Relaxed structures from a DFT study of an adlayer of atomic N on N-terminated ε-TaN(10-11)

They can include metastable forms and reference structures, such as a clean host or a free molecule. Learned potentials proposed many of the starting structures, and made any amorphous part.

A slab (N58Ta48), relaxed in rev-vdW-DF2 with the first 56 atoms held:
106
Lattice="10.7408 0 0 0 10.4199 0 0 0 25" pbc="T T F"
N 3.712 1.023 6
N 9.083 3.628 6
N 3.712 6.233 6
N 9.083 8.838 6
Ta 5.541 0 6.553
Ta 0.17 2.605 6.553
Ta 5.541 5.21 6.553
Ta 0.17 7.815 6.553
Ta 2.224 0 6.961
N 7.594 0.559 6.961
Ta 7.594 2.605 6.961
N 2.224 3.164 6.961
Ta 2.224 5.21 6.961
N 7.594 5.769 6.961
Ta 7.594 7.815 6.961
N 2.224 8.374 6.961
Ta 9.648 0 7.369
Ta 4.277 2.605 7.369
Ta 9.648 5.21 7.369
Ta 4.277 7.815 7.369
N 0.735 1.023 7.922
N 6.106 3.628 7.922
N 0.735 6.233 7.922
N 6.106 8.838 7.922
N 5.292 1.023 8.447
N 10.662 3.628 8.447
N 5.292 6.233 8.447
N 10.662 8.838 8.447
Ta 7.12 0 9
Ta 1.75 2.605 9
Ta 7.12 5.21 9
Ta 1.75 7.815 9
Ta 3.803 0 9.408
N 9.174 0.559 9.408
Ta 9.174 2.605 9.408
N 3.803 3.164 9.408
Ta 3.803 5.21 9.408
N 9.174 5.769 9.408
Ta 9.174 7.815 9.408
N 3.803 8.374 9.408
Ta 0.486 0 9.816
Ta 5.857 2.605 9.816
Ta 0.486 5.21 9.816
Ta 5.857 7.815 9.816
N 2.315 1.023 10.369
N 7.685 3.628 10.369
N 2.315 6.233 10.369
N 7.685 8.838 10.369
N 6.872 1.023 10.894
N 1.501 3.628 10.894
N 6.872 6.233 10.894
N 1.501 8.838 10.894
Ta 8.7 0 11.447
Ta 3.33 2.605 11.447
Ta 8.7 5.21 11.447
Ta 3.33 7.815 11.447
N 0.011 0.573 11.806
Ta 10.696 2.593 11.845
Ta 5.406 5.178 11.841
Ta 10.733 7.785 11.784
Ta 5.365 0.048 11.897
N 5.365 3.135 11.855
N 5.428 8.425 11.887
N 0.063 5.745 11.958
Ta 7.424 2.598 12.217
Ta 2.149 5.232 12.261
Ta 7.519 7.8 12.264
Ta 2.004 10.377 12.289
N 9.291 8.853 12.629
N 3.74 1.031 12.686
N 9.126 3.632 12.795
N 3.991 6.262 12.783
N 8.573 1.065 13.222
N 8.4 6.171 13.341
N 3.069 8.776 13.395
N 3.147 3.596 13.487
N 0.614 3.27 13.767
Ta 5.112 7.869 13.938
Ta 4.795 2.212 13.97
Ta 10.091 10.13 14.061
N 6.715 2.911 14.209
Ta 9.996 5.009 14.168
N 2.012 6.099 14.212
N 7.228 8.444 14.234
N 5.428 0.036 14.274
N 1.258 0.276 14.27
Ta 6.92 5.04 14.406
Ta 1.395 8.021 14.622
Ta 3.799 5.189 14.728
Ta 8.68 2.215 14.858
N 0.798 6.042 14.873
N 10.579 3.05 14.98
Ta 3.216 10.152 14.992
N 5.505 6.247 15.133
Ta 2.056 2.894 15.171
N 10.218 8.509 15.187
Ta 8.611 7.416 15.394
N 3.55 1.649 15.501
N 5.078 9.478 15.477
N 7.129 3.31 15.56
N 8.757 0.498 15.7
N 8.759 5.464 15.671
Ta 7.082 9.722 15.726
N 2.8 4.332 16.11
N 2.351 8.791 16.057
N 7.736 8.353 16.818

A slab (N58Ta48), relaxed in rev-vdW-DF2 with the first 56 atoms held:
106
Lattice="10.7408 0 0 0 10.4199 0 0 0 25" pbc="T T F"
N 3.712 1.023 6
N 9.083 3.628 6
N 3.712 6.233 6
N 9.083 8.838 6
Ta 5.541 0 6.553
Ta 0.17 2.605 6.553
Ta 5.541 5.21 6.553
Ta 0.17 7.815 6.553
Ta 2.224 0 6.961
N 7.594 0.559 6.961
Ta 7.594 2.605 6.961
N 2.224 3.164 6.961
Ta 2.224 5.21 6.961
N 7.594 5.769 6.961
Ta 7.594 7.815 6.961
N 2.224 8.374 6.961
Ta 9.648 0 7.369
Ta 4.277 2.605 7.369
Ta 9.648 5.21 7.369
Ta 4.277 7.815 7.369
N 0.735 1.023 7.922
N 6.106 3.628 7.922
N 0.735 6.233 7.922
N 6.106 8.838 7.922
N 5.292 1.023 8.447
N 10.662 3.628 8.447
N 5.292 6.233 8.447
N 10.662 8.838 8.447
Ta 7.12 0 9
Ta 1.75 2.605 9
Ta 7.12 5.21 9
Ta 1.75 7.815 9
Ta 3.803 0 9.408
N 9.174 0.559 9.408
Ta 9.174 2.605 9.408
N 3.803 3.164 9.408
Ta 3.803 5.21 9.408
N 9.174 5.769 9.408
Ta 9.174 7.815 9.408
N 3.803 8.374 9.408
Ta 0.486 0 9.816
Ta 5.857 2.605 9.816
Ta 0.486 5.21 9.816
Ta 5.857 7.815 9.816
N 2.315 1.023 10.369
N 7.685 3.628 10.369
N 2.315 6.233 10.369
N 7.685 8.838 10.369
N 6.872 1.023 10.894
N 1.501 3.628 10.894
N 6.872 6.233 10.894
N 1.501 8.838 10.894
Ta 8.7 0 11.447
Ta 3.33 2.605 11.447
Ta 8.7 5.21 11.447
Ta 3.33 7.815 11.447
N 0.035 0.547 11.839
Ta 5.384 5.18 11.838
Ta 10.733 7.793 11.779
Ta 5.398 0.026 11.919
Ta 10.723 2.6 11.906
N 5.359 3.143 11.889
N 0.015 5.764 11.871
N 5.419 8.403 11.884
Ta 7.45 2.579 12.249
Ta 7.505 7.784 12.248
Ta 2.097 5.212 12.274
Ta 2.025 10.373 12.287
N 9.26 8.844 12.628
N 3.768 1.004 12.656
N 9.161 3.699 12.777
N 3.949 6.195 12.835
N 8.653 1.105 13.191
N 8.446 6.177 13.306
N 3.024 8.728 13.379
N 2.992 3.49 13.581
Ta 10.24 5.07 13.908
Ta 5.128 7.674 13.944
Ta 4.77 2.082 14.015
Ta 10.152 10.066 14.015
N 5.657 0.138 14.19
N 6.675 2.899 14.235
N 1.32 0.306 14.265
N 1.488 5.744 14.282
N 7.189 8.239 14.258
N 0.077 3.06 14.382
Ta 7.129 4.92 14.386
Ta 1.415 7.76 14.41
Ta 8.964 2.151 14.92
Ta 3.334 5.12 14.929
N 10.338 8.289 15.03
N 5.626 5.886 15.142
Ta 3.111 9.906 15.066
Ta 1.994 2.537 15.243
N 5.116 9.531 15.184
Ta 8.696 7.278 15.341
N 8.764 0.277 15.541
N 3.611 1.425 15.536
N 7.338 3.176 15.495
N 9.061 5.334 15.535
N 4.6 6.612 15.664
Ta 7.1 9.578 15.713
N 0.027 2.423 15.755
N 2.29 8.494 15.989
N 2.668 4.011 16.261
N 7.843 8.212 16.785

A slab (N60Ta48), relaxed in rev-vdW-DF2 with the first 56 atoms held:
108
Lattice="10.7408 0 0 0 10.4199 0 0 0 25" pbc="T T F"
N 3.712 1.023 6
N 9.083 3.628 6
N 3.712 6.233 6
N 9.083 8.838 6
Ta 5.541 0 6.553
Ta 0.17 2.605 6.553
Ta 5.541 5.21 6.553
Ta 0.17 7.815 6.553
Ta 2.224 0 6.961
N 7.594 0.559 6.961
Ta 7.594 2.605 6.961
N 2.224 3.164 6.961
Ta 2.224 5.21 6.961
N 7.594 5.769 6.961
Ta 7.594 7.815 6.961
N 2.224 8.374 6.961
Ta 9.648 0 7.369
Ta 4.277 2.605 7.369
Ta 9.648 5.21 7.369
Ta 4.277 7.815 7.369
N 0.735 1.023 7.922
N 6.106 3.628 7.922
N 0.735 6.233 7.922
N 6.106 8.838 7.922
N 5.292 1.023 8.447
N 10.662 3.628 8.447
N 5.292 6.233 8.447
N 10.662 8.838 8.447
Ta 7.12 0 9
Ta 1.75 2.605 9
Ta 7.12 5.21 9
Ta 1.75 7.815 9
Ta 3.803 0 9.408
N 9.174 0.559 9.408
Ta 9.174 2.605 9.408
N 3.803 3.164 9.408
Ta 3.803 5.21 9.408
N 9.174 5.769 9.408
Ta 9.174 7.815 9.408
N 3.803 8.374 9.408
Ta 0.486 0 9.816
Ta 5.857 2.605 9.816
Ta 0.486 5.21 9.816
Ta 5.857 7.815 9.816
N 2.315 1.023 10.369
N 7.685 3.628 10.369
N 2.315 6.233 10.369
N 7.685 8.838 10.369
N 6.872 1.023 10.894
N 1.501 3.628 10.894
N 6.872 6.233 10.894
N 1.501 8.838 10.894
Ta 8.7 0 11.447
Ta 3.33 2.605 11.447
Ta 8.7 5.21 11.447
Ta 3.33 7.815 11.447
N 0.028 0.592 11.785
Ta 10.702 2.625 11.806
N 5.379 3.092 11.848
Ta 5.38 5.159 11.824
Ta 10.709 7.819 11.815
N 5.419 8.393 11.829
N 0.061 5.765 11.936
Ta 5.369 10.411 11.941
Ta 7.474 2.601 12.213
Ta 2.148 5.238 12.287
Ta 7.538 7.792 12.28
Ta 2.056 10.396 12.257
N 3.796 1.008 12.725
N 9.152 3.648 12.704
N 9.293 8.907 12.674
N 3.967 6.233 12.772
N 8.642 1.175 13.4
N 8.396 6.152 13.383
N 2.874 8.712 13.387
N 3.109 3.567 13.455
Ta 10.21 0.052 13.841
N 0.524 3.176 13.759
Ta 5.118 7.813 13.902
Ta 4.898 2.313 13.997
Ta 9.951 4.957 14.133
N 5.979 0.445 14.227
N 1.412 0.602 14.212
N 6.86 2.952 14.171
Ta 6.761 5.025 14.227
N 7.172 8.357 14.229
N 1.986 6.018 14.279
N 5.062 9.83 14.311
Ta 1.227 7.876 14.619
Ta 3.753 5.127 14.865
N 0.747 5.884 14.902
Ta 3.061 10.117 14.947
N 10.569 2.913 14.952
Ta 2.069 2.71 15.059
Ta 8.517 2.678 15.294
N 5.64 6.266 15.285
N 9.916 8.023 15.334
N 9.586 9.35 15.322
N 3.652 1.554 15.45
N 6.228 3.316 15.441
N 8.516 4.852 15.573
N 4.438 6.93 15.631
Ta 8.1 7.16 15.585
Ta 7.598 10.001 15.576
N 2.105 8.82 16.001
N 2.764 4.129 16.113
N 8.198 1.248 16.423
N 7.523 8.5 16.786

A slab (N60Ta48), relaxed in rev-vdW-DF2 with the first 56 atoms held:
108
Lattice="10.7408 0 0 0 10.4199 0 0 0 25" pbc="T T F"
N 3.712 1.023 6
N 9.083 3.628 6
N 3.712 6.233 6
N 9.083 8.838 6
Ta 5.541 0 6.553
Ta 0.17 2.605 6.553
Ta 5.541 5.21 6.553
Ta 0.17 7.815 6.553
Ta 2.224 0 6.961
N 7.594 0.559 6.961
Ta 7.594 2.605 6.961
N 2.224 3.164 6.961
Ta 2.224 5.21 6.961
N 7.594 5.769 6.961
Ta 7.594 7.815 6.961
N 2.224 8.374 6.961
Ta 9.648 0 7.369
Ta 4.277 2.605 7.369
Ta 9.648 5.21 7.369
Ta 4.277 7.815 7.369
N 0.735 1.023 7.922
N 6.106 3.628 7.922
N 0.735 6.233 7.922
N 6.106 8.838 7.922
N 5.292 1.023 8.447
N 10.662 3.628 8.447
N 5.292 6.233 8.447
N 10.662 8.838 8.447
Ta 7.12 0 9
Ta 1.75 2.605 9
Ta 7.12 5.21 9
Ta 1.75 7.815 9
Ta 3.803 0 9.408
N 9.174 0.559 9.408
Ta 9.174 2.605 9.408
N 3.803 3.164 9.408
Ta 3.803 5.21 9.408
N 9.174 5.769 9.408
Ta 9.174 7.815 9.408
N 3.803 8.374 9.408
Ta 0.486 0 9.816
Ta 5.857 2.605 9.816
Ta 0.486 5.21 9.816
Ta 5.857 7.815 9.816
N 2.315 1.023 10.369
N 7.685 3.628 10.369
N 2.315 6.233 10.369
N 7.685 8.838 10.369
N 6.872 1.023 10.894
N 1.501 3.628 10.894
N 6.872 6.233 10.894
N 1.501 8.838 10.894
Ta 8.7 0 11.447
Ta 3.33 2.605 11.447
Ta 8.7 5.21 11.447
Ta 3.33 7.815 11.447
Ta 5.359 0.02 11.834
N 0.017 0.591 11.837
Ta 10.729 2.625 11.835
N 5.387 3.196 11.837
Ta 5.359 5.23 11.834
N 0.017 5.801 11.837
Ta 10.729 7.835 11.835
N 5.387 8.406 11.837
Ta 7.456 2.598 12.268
Ta 2.085 5.203 12.268
Ta 7.456 7.808 12.268
Ta 2.086 10.413 12.268
N 3.882 1 12.776
N 9.253 3.604 12.776
N 3.882 6.209 12.776
N 9.253 8.814 12.776
N 8.41 0.937 13.361
N 3.039 3.542 13.361
N 8.41 6.147 13.361
N 3.039 8.752 13.361
Ta 5.023 2.533 13.878
Ta 10.393 5.138 13.878
Ta 5.022 7.743 13.878
Ta 10.393 10.348 13.878
N 1.73 0.719 14.274
N 7.1 3.325 14.274
N 1.73 5.929 14.274
N 7.1 8.534 14.274
Ta 6.878 0.214 14.736
Ta 1.507 2.818 14.736
Ta 6.878 5.424 14.736
Ta 1.507 8.029 14.735
Ta 8.91 2.372 14.842
Ta 3.539 4.976 14.843
Ta 8.909 7.582 14.842
Ta 3.54 10.186 14.843
N 0.72 1.016 15.285
N 6.09 3.621 15.285
N 0.72 6.226 15.285
N 6.089 8.831 15.285
N 5.189 1.023 15.416
N 10.56 3.628 15.416
N 5.189 6.232 15.416
N 10.56 8.838 15.416
N 4.039 1.687 15.551
N 9.409 4.292 15.552
N 4.039 6.897 15.551
N 9.409 9.502 15.551
N 7.939 1.257 15.983
N 2.568 3.861 15.983
N 7.939 6.467 15.983
N 2.568 9.071 15.983

A slab (N61Ta48), relaxed in rev-vdW-DF2 with the first 56 atoms held:
109
Lattice="10.7408 0 0 0 10.4199 0 0 0 25" pbc="T T F"
N 3.712 1.023 6
N 9.083 3.628 6
N 3.712 6.233 6
N 9.083 8.838 6
Ta 5.541 0 6.553
Ta 0.17 2.605 6.553
Ta 5.541 5.21 6.553
Ta 0.17 7.815 6.553
Ta 2.224 0 6.961
N 7.594 0.559 6.961
Ta 7.594 2.605 6.961
N 2.224 3.164 6.961
Ta 2.224 5.21 6.961
N 7.594 5.769 6.961
Ta 7.594 7.815 6.961
N 2.224 8.374 6.961
Ta 9.648 0 7.369
Ta 4.277 2.605 7.369
Ta 9.648 5.21 7.369
Ta 4.277 7.815 7.369
N 0.735 1.023 7.922
N 6.106 3.628 7.922
N 0.735 6.233 7.922
N 6.106 8.838 7.922
N 5.292 1.023 8.447
N 10.662 3.628 8.447
N 5.292 6.233 8.447
N 10.662 8.838 8.447
Ta 7.12 0 9
Ta 1.75 2.605 9
Ta 7.12 5.21 9
Ta 1.75 7.815 9
Ta 3.803 0 9.408
N 9.174 0.559 9.408
Ta 9.174 2.605 9.408
N 3.803 3.164 9.408
Ta 3.803 5.21 9.408
N 9.174 5.769 9.408
Ta 9.174 7.815 9.408
N 3.803 8.374 9.408
Ta 0.486 0 9.816
Ta 5.857 2.605 9.816
Ta 0.486 5.21 9.816
Ta 5.857 7.815 9.816
N 2.315 1.023 10.369
N 7.685 3.628 10.369
N 2.315 6.233 10.369
N 7.685 8.838 10.369
N 6.872 1.023 10.894
N 1.501 3.628 10.894
N 6.872 6.233 10.894
N 1.501 8.838 10.894
Ta 8.7 0 11.447
Ta 3.33 2.605 11.447
Ta 8.7 5.21 11.447
Ta 3.33 7.815 11.447
Ta 5.386 0.004 11.849
Ta 5.366 5.229 11.836
N 0.042 0.574 11.901
Ta 10.736 2.618 11.892
N 5.39 3.206 11.887
N 10.727 5.781 11.891
N 5.386 8.374 11.883
Ta 10.692 7.857 11.969
Ta 7.497 2.582 12.211
Ta 2.1 0.01 12.252
Ta 2.041 5.291 12.303
Ta 7.431 7.786 12.274
N 3.889 6.236 12.767
N 9.133 8.937 12.837
N 3.951 1.027 12.899
N 9.274 3.616 12.883
N 8.404 0.982 13.197
N 2.782 3.587 13.235
N 8.145 5.996 13.205
N 3.06 8.849 13.254
N 10.32 7.199 14.049
Ta 10.278 10.299 14.04
Ta 5.261 2.338 14.061
Ta 10.213 5.168 14.059
Ta 4.628 7.667 14.11
N 1.516 0.667 14.229
N 7.126 3.044 14.33
N 1.634 5.917 14.315
N 6.744 8.064 14.312
N 3.587 3.504 14.409
Ta 7.276 10.11 14.4
N 6.302 4.152 14.545
Ta 1.593 7.935 14.464
Ta 1.516 2.744 14.594
Ta 8.949 2.278 14.798
Ta 7.091 5.966 14.85
Ta 3.531 10.354 14.868
N 5.692 0.49 15.177
N 8.818 0.474 15.531
Ta 3.069 5.106 15.514
N 7.629 8.336 15.45
N 0.232 9.212 15.517
N 2.016 0.99 15.596
N 5.064 6.371 15.563
N 3.418 8.545 15.596
N 0.368 4.178 15.668
N 8.857 5.713 15.749
Ta 9.497 7.564 15.739
N 4.782 1.334 15.786
N 10.185 3.208 15.894
N 1.596 4.081 16.303
N 0.554 8.257 16.43
N 4.621 5.638 16.556

A slab (N61Ta48), relaxed in rev-vdW-DF2 with the first 56 atoms held:
109
Lattice="10.7408 0 0 0 10.4199 0 0 0 25" pbc="T T F"
N 3.712 1.023 6
N 9.083 3.628 6
N 3.712 6.233 6
N 9.083 8.838 6
Ta 5.541 0 6.553
Ta 0.17 2.605 6.553
Ta 5.541 5.21 6.553
Ta 0.17 7.815 6.553
Ta 2.224 0 6.961
N 7.594 0.559 6.961
Ta 7.594 2.605 6.961
N 2.224 3.164 6.961
Ta 2.224 5.21 6.961
N 7.594 5.769 6.961
Ta 7.594 7.815 6.961
N 2.224 8.374 6.961
Ta 9.648 0 7.369
Ta 4.277 2.605 7.369
Ta 9.648 5.21 7.369
Ta 4.277 7.815 7.369
N 0.735 1.023 7.922
N 6.106 3.628 7.922
N 0.735 6.233 7.922
N 6.106 8.838 7.922
N 5.292 1.023 8.447
N 10.662 3.628 8.447
N 5.292 6.233 8.447
N 10.662 8.838 8.447
Ta 7.12 0 9
Ta 1.75 2.605 9
Ta 7.12 5.21 9
Ta 1.75 7.815 9
Ta 3.803 0 9.408
N 9.174 0.559 9.408
Ta 9.174 2.605 9.408
N 3.803 3.164 9.408
Ta 3.803 5.21 9.408
N 9.174 5.769 9.408
Ta 9.174 7.815 9.408
N 3.803 8.374 9.408
Ta 0.486 0 9.816
Ta 5.857 2.605 9.816
Ta 0.486 5.21 9.816
Ta 5.857 7.815 9.816
N 2.315 1.023 10.369
N 7.685 3.628 10.369
N 2.315 6.233 10.369
N 7.685 8.838 10.369
N 6.872 1.023 10.894
N 1.501 3.628 10.894
N 6.872 6.233 10.894
N 1.501 8.838 10.894
Ta 8.7 0 11.447
Ta 3.33 2.605 11.447
Ta 8.7 5.21 11.447
Ta 3.33 7.815 11.447
Ta 0.001 2.599 11.841
Ta 5.383 0.017 11.887
N 0.015 0.56 11.883
N 5.399 3.189 11.901
N 0.013 5.735 11.879
N 5.387 8.389 11.92
Ta 5.5 5.197 11.974
Ta 10.692 7.816 11.963
Ta 7.487 2.566 12.159
Ta 2.086 5.256 12.243
Ta 7.428 7.781 12.302
Ta 2.071 10.411 12.258
N 9.286 3.622 12.824
N 9.143 8.917 12.82
N 3.931 1.02 12.925
N 3.96 6.265 12.872
N 8.427 1.035 13.219
N 7.389 5.875 13.163
N 2.94 3.629 13.275
N 2.981 8.815 13.287
N 7.103 3.36 14.045
N 10.272 7.038 14.008
Ta 10.357 4.981 14.13
Ta 4.716 7.858 14.124
Ta 10.183 10.256 14.076
N 1.406 0.512 14.242
Ta 5.31 2.309 14.161
N 1.622 5.829 14.196
N 6.768 8.252 14.238
Ta 1.517 2.563 14.398
Ta 7.195 10.222 14.419
N 3.484 3.174 14.582
Ta 1.56 7.871 14.602
Ta 3.819 5.182 14.716
Ta 8.816 2.385 14.805
Ta 3.509 10.388 14.863
Ta 6.973 5.089 15.079
N 5.644 0.521 15.329
N 7.638 8.397 15.348
N 5.394 6.387 15.354
N 8.857 0.559 15.515
N 6.907 2.977 15.479
N 10.443 3.119 15.543
N 2.281 6.145 15.451
N 0.044 9.104 15.502
N 1.907 0.929 15.581
N 0.7 4.023 15.597
N 8.829 5.493 15.637
Ta 9.346 7.411 15.641
N 3.61 8.63 15.626
N 4.698 1.284 15.926
N 5.207 5.236 16.198
N 0.374 8.162 16.424

A slab (N62Ta48), relaxed in rev-vdW-DF2 with the first 56 atoms held:
110
Lattice="10.7408 0 0 0 10.4199 0 0 0 25" pbc="T T F"
N 3.712 1.023 6
N 9.083 3.628 6
N 3.712 6.233 6
N 9.083 8.838 6
Ta 5.541 0 6.553
Ta 0.17 2.605 6.553
Ta 5.541 5.21 6.553
Ta 0.17 7.815 6.553
Ta 2.224 0 6.961
N 7.594 0.559 6.961
Ta 7.594 2.605 6.961
N 2.224 3.164 6.961
Ta 2.224 5.21 6.961
N 7.594 5.769 6.961
Ta 7.594 7.815 6.961
N 2.224 8.374 6.961
Ta 9.648 0 7.369
Ta 4.277 2.605 7.369
Ta 9.648 5.21 7.369
Ta 4.277 7.815 7.369
N 0.735 1.023 7.922
N 6.106 3.628 7.922
N 0.735 6.233 7.922
N 6.106 8.838 7.922
N 5.292 1.023 8.447
N 10.662 3.628 8.447
N 5.292 6.233 8.447
N 10.662 8.838 8.447
Ta 7.12 0 9
Ta 1.75 2.605 9
Ta 7.12 5.21 9
Ta 1.75 7.815 9
Ta 3.803 0 9.408
N 9.174 0.559 9.408
Ta 9.174 2.605 9.408
N 3.803 3.164 9.408
Ta 3.803 5.21 9.408
N 9.174 5.769 9.408
Ta 9.174 7.815 9.408
N 3.803 8.374 9.408
Ta 0.486 0 9.816
Ta 5.857 2.605 9.816
Ta 0.486 5.21 9.816
Ta 5.857 7.815 9.816
N 2.315 1.023 10.369
N 7.685 3.628 10.369
N 2.315 6.233 10.369
N 7.685 8.838 10.369
N 6.872 1.023 10.894
N 1.501 3.628 10.894
N 6.872 6.233 10.894
N 1.501 8.838 10.894
Ta 8.7 0 11.447
Ta 3.33 2.605 11.447
Ta 8.7 5.21 11.447
Ta 3.33 7.815 11.447
N 0.036 0.549 11.846
Ta 5.358 5.214 11.817
Ta 10.717 2.614 11.856
N 5.376 3.197 11.916
N 0.007 5.806 11.883
Ta 10.708 7.855 11.858
N 5.377 8.364 11.874
Ta 5.39 10.415 11.87
Ta 7.45 7.818 12.25
Ta 7.45 2.621 12.257
Ta 2.049 5.226 12.28
Ta 2.118 10.415 12.287
N 3.884 6.196 12.683
N 3.944 1.008 12.828
N 9.225 3.645 12.765
N 9.212 8.846 12.915
N 8.47 1.055 13.208
N 2.838 3.577 13.237
N 8.457 6.266 13.211
N 2.942 8.669 13.381
Ta 10.396 0.107 13.926
Ta 4.867 7.6 13.905
Ta 10.184 5.062 13.979
Ta 5.192 2.357 14.17
N 6.823 8.273 14.205
N 1.88 0.617 14.348
N 1.437 5.763 14.272
Ta 1.278 2.71 14.365
N 7.248 3.295 14.355
Ta 7.217 10.268 14.401
N 3.388 3.354 14.51
Ta 7.091 5.417 14.601
N 0.37 8.69 14.691
Ta 3.816 10.143 14.78
Ta 9.342 7.637 14.866
Ta 8.995 2.345 14.989
Ta 2.07 7.663 15.074
N 6.105 3.775 15.202
N 0.903 0.965 15.314
N 1.041 4.656 15.25
N 5.72 0.671 15.361
N 5.486 6.404 15.428
N 7.609 8.488 15.386
N 8.93 0.487 15.486
N 8.904 5.73 15.501
N 4.182 6.18 15.461
N 4.571 1.344 15.801
Ta 2.94 4.679 16.036
N 0.26 7.915 15.986
N 3.406 8.748 15.982
N 9.532 3.112 16.704
N 3.281 3.687 17.432
N 9.932 3.827 17.598
N 10.311 4.496 18.442

A slab (N62Ta48), relaxed in rev-vdW-DF2 with the first 56 atoms held:
110
Lattice="10.7408 0 0 0 10.4199 0 0 0 25" pbc="T T F"
N 3.712 1.023 6
N 9.083 3.628 6
N 3.712 6.233 6
N 9.083 8.838 6
Ta 5.541 0 6.553
Ta 0.17 2.605 6.553
Ta 5.541 5.21 6.553
Ta 0.17 7.815 6.553
Ta 2.224 0 6.961
N 7.594 0.559 6.961
Ta 7.594 2.605 6.961
N 2.224 3.164 6.961
Ta 2.224 5.21 6.961
N 7.594 5.769 6.961
Ta 7.594 7.815 6.961
N 2.224 8.374 6.961
Ta 9.648 0 7.369
Ta 4.277 2.605 7.369
Ta 9.648 5.21 7.369
Ta 4.277 7.815 7.369
N 0.735 1.023 7.922
N 6.106 3.628 7.922
N 0.735 6.233 7.922
N 6.106 8.838 7.922
N 5.292 1.023 8.447
N 10.662 3.628 8.447
N 5.292 6.233 8.447
N 10.662 8.838 8.447
Ta 7.12 0 9
Ta 1.75 2.605 9
Ta 7.12 5.21 9
Ta 1.75 7.815 9
Ta 3.803 0 9.408
N 9.174 0.559 9.408
Ta 9.174 2.605 9.408
N 3.803 3.164 9.408
Ta 3.803 5.21 9.408
N 9.174 5.769 9.408
Ta 9.174 7.815 9.408
N 3.803 8.374 9.408
Ta 0.486 0 9.816
Ta 5.857 2.605 9.816
Ta 0.486 5.21 9.816
Ta 5.857 7.815 9.816
N 2.315 1.023 10.369
N 7.685 3.628 10.369
N 2.315 6.233 10.369
N 7.685 8.838 10.369
N 6.872 1.023 10.894
N 1.501 3.628 10.894
N 6.872 6.233 10.894
N 1.501 8.838 10.894
Ta 8.7 0 11.447
Ta 3.33 2.605 11.447
Ta 8.7 5.21 11.447
Ta 3.33 7.815 11.447
Ta 5.366 5.221 11.822
N 5.402 8.369 11.814
Ta 5.37 0.006 11.947
N 0.025 0.561 11.866
N 5.364 3.191 11.932
N 0.025 5.735 11.938
Ta 0.023 7.781 11.896
Ta 0.132 2.596 11.999
Ta 7.449 7.835 12.24
Ta 2.055 10.41 12.233
Ta 7.417 2.621 12.271
Ta 2.112 5.293 12.297
N 3.797 1.091 12.804
N 3.971 6.243 12.784
N 9.266 8.853 12.816
N 9.275 3.579 12.917
N 2.594 3.508 13.109
N 8.385 6.245 13.182
N 8.402 1.025 13.255
N 2.923 8.783 13.33
Ta 5.051 7.795 13.941
Ta 10.218 10.343 14.041
Ta 5.045 2.182 14.145
Ta 9.989 5.113 14.114
N 5.128 9.772 14.069
N 1.371 0.724 14.223
N 0.549 1.963 14.206
N 7.053 3.256 14.344
N 3.086 3.273 14.366
N 7.136 8.268 14.373
Ta 6.962 5.442 14.509
N 2.094 5.821 14.534
Ta 7.094 10.328 14.463
Ta 1.593 7.889 14.631
Ta 9.088 7.662 14.659
Ta 8.916 2.366 14.853
N 1.057 4.962 14.911
Ta 3.24 10.309 14.863
N 5.825 3.806 15.001
Ta 3.88 4.999 15.383
N 10.648 8.907 15.357
N 8.709 5.683 15.512
N 5.55 6.379 15.52
N 8.939 0.556 15.563
N 5.934 1.079 15.658
N 4.32 7.015 15.687
N 4.601 0.996 15.822
Ta 1.472 3.299 15.799
N 2.498 8.96 15.943
N 10.538 7.768 16.081
N 2.925 4.189 16.762
N 8.663 2.966 17.007
N 9.812 2.844 17.252
N 0.234 2.706 17.485
